Relaxed crystal structures

K2PtH6 (Fm-3m), relaxed in r2SCAN+rVV10:
{"group": "Fm-3m", "cell": {"a": 8.033}, "sites": [["K", "8c", 0.25, 0.25, 0.25], ["Pt", "4a", 0, 0, 0], ["H", "24e", 0.2043, 0, 0]]}

K2RuPbH6 (Fm-3m), relaxed in r2SCAN+rVV10:
{"group": "Fm-3m", "cell": {"a": 8.036}, "sites": [["K", "8c", 0.25, 0.25, 0.25], ["Pb", "4b", 0.5, 0.5, 0.5], ["Ru", "4a", 0, 0, 0], ["H", "24e", 0.2166, 0, 0]]}

KAsH2 (P21/m), relaxed in r2SCAN+rVV10:
{"group": "P2_1/m", "cell": {"a": 5.397, "b": 4.466, "c": 6.969, "beta": 101.37}, "sites": [["K", "2e", 0.2801, 0.25, 0.2501], ["As", "2e", 0.1995, 0.25, 0.7209], ["H", "4f", 0.2792, 0.006, 0.8745]]}

KAsH2 (P21), relaxed in r2SCAN+rVV10:
{"group": "P2_1", "cell": {"a": 5.188, "b": 4.701, "c": 6.968, "beta": 105.82}, "sites": [["K", "2a", 0.2461, 0, 0.249], ["As", "2a", 0.246, 0.021, 0.7441], ["H", "2a", 0.2246, 0.7172, 0.6632], ["H", "2a", 0.5002, 0.4499, 0.0918]]}

K2IrTlH6 (Fm-3m), relaxed in r2SCAN+rVV10:
{"group": "Fm-3m", "cell": {"a": 8.189}, "sites": [["K", "8c", 0.25, 0.25, 0.25], ["Tl", "4b", 0.5, 0.5, 0.5], ["Ir", "4a", 0, 0, 0], ["H", "24e", 0.205, 0, 0]]}

Rb2IrTlH6 (Fm-3m), relaxed in r2SCAN+rVV10:
{"group": "Fm-3m", "cell": {"a": 8.399}, "sites": [["Rb", "8c", 0.25, 0.25, 0.25], ["Tl", "4b", 0.5, 0.5, 0.5], ["Ir", "4a", 0, 0, 0], ["H", "24e", 0.2007, 0, 0]]}

Cs2RhTlH6 (Fm-3m), relaxed in r2SCAN+rVV10:
{"group": "Fm-3m", "cell": {"a": 8.677}, "sites": [["Cs", "8c", 0.25, 0.25, 0.25], ["Tl", "4b", 0.5, 0.5, 0.5], ["Rh", "4a", 0, 0, 0], ["H", "24e", 0.1942, 0, 0]]}

Li2IrTlH6 (R-3), relaxed in r2SCAN+rVV10:
{"group": "R-3", "cell": {"a": 4.744, "c": 17.737}, "sites": [["Ir", "3a", 0, 0, 0], ["Tl", "3b", 0, 0, 0.5], ["Li", "6c", 0, 0, 0.3218], ["H", "18f", 0.2715, -0.0157, 0.0569]]}

Li2IrTlH6 (P-31m), relaxed in r2SCAN+rVV10:
{"group": "P-31m", "cell": {"a": 4.789, "c": 6.673}, "sites": [["Ir", "1a", 0, 0, 0], ["Tl", "1b", 0, 0, 0.5], ["Li", "2c", "1/3", "2/3", 0], ["H", "6k", 0.2811, 0, 0.1483]]}

CsAsH2 (Amm2), relaxed in r2SCAN+rVV10:
{"group": "Amm2", "cell": {"a": 5.001, "b": 6.129, "c": 5.965}, "sites": [["Cs", "2a", 0, 0, 0], ["As", "2b", 0.5, 0, 0.492], ["H", "4e", 0.5, 0.1783, 0.6722]]}

RbAsH2 (Amm2), relaxed in r2SCAN+rVV10:
{"group": "Amm2", "cell": {"a": 4.821, "b": 6.16, "c": 5.601}, "sites": [["Rb", "2a", 0, 0, 0], ["As", "2b", 0.5, 0, 0.489], ["H", "4e", 0.5, 0.178, 0.6803]]}

RbAsH2 (Amm2), relaxed in r2SCAN:
{"group": "Amm2", "cell": {"a": 4.907, "b": 6.355, "c": 5.588}, "sites": [["Rb", "2a", 0, 0, 0], ["As", "2b", 0.5, 0, 0.4886], ["H", "4e", 0.5, 0.1725, 0.68]]}

CsAsH2 (Cmcm), relaxed in r2SCAN+rVV10:
{"group": "Cmcm", "cell": {"a": 6.118, "b": 5.975, "c": 10.001}, "sites": [["Cs", "4a", 0, 0, 0], ["As", "4c", 0, 0.4923, 0.25], ["H", "8g", 0.1786, 0.6722, 0.25]]}

CsAsH2 (P4/mbm), relaxed in r2SCAN+rVV10:
{"group": "P4/mbm", "cell": {"a": 8.549, "c": 5.002}, "sites": [["Cs", "2a", 0, 0, 0], ["Cs", "2d", 0, 0.5, 0], ["As", "4h", 0.2415, 0.7415, 0.5], ["H", "8j", 0.4209, 0.7411, 0.5]]}
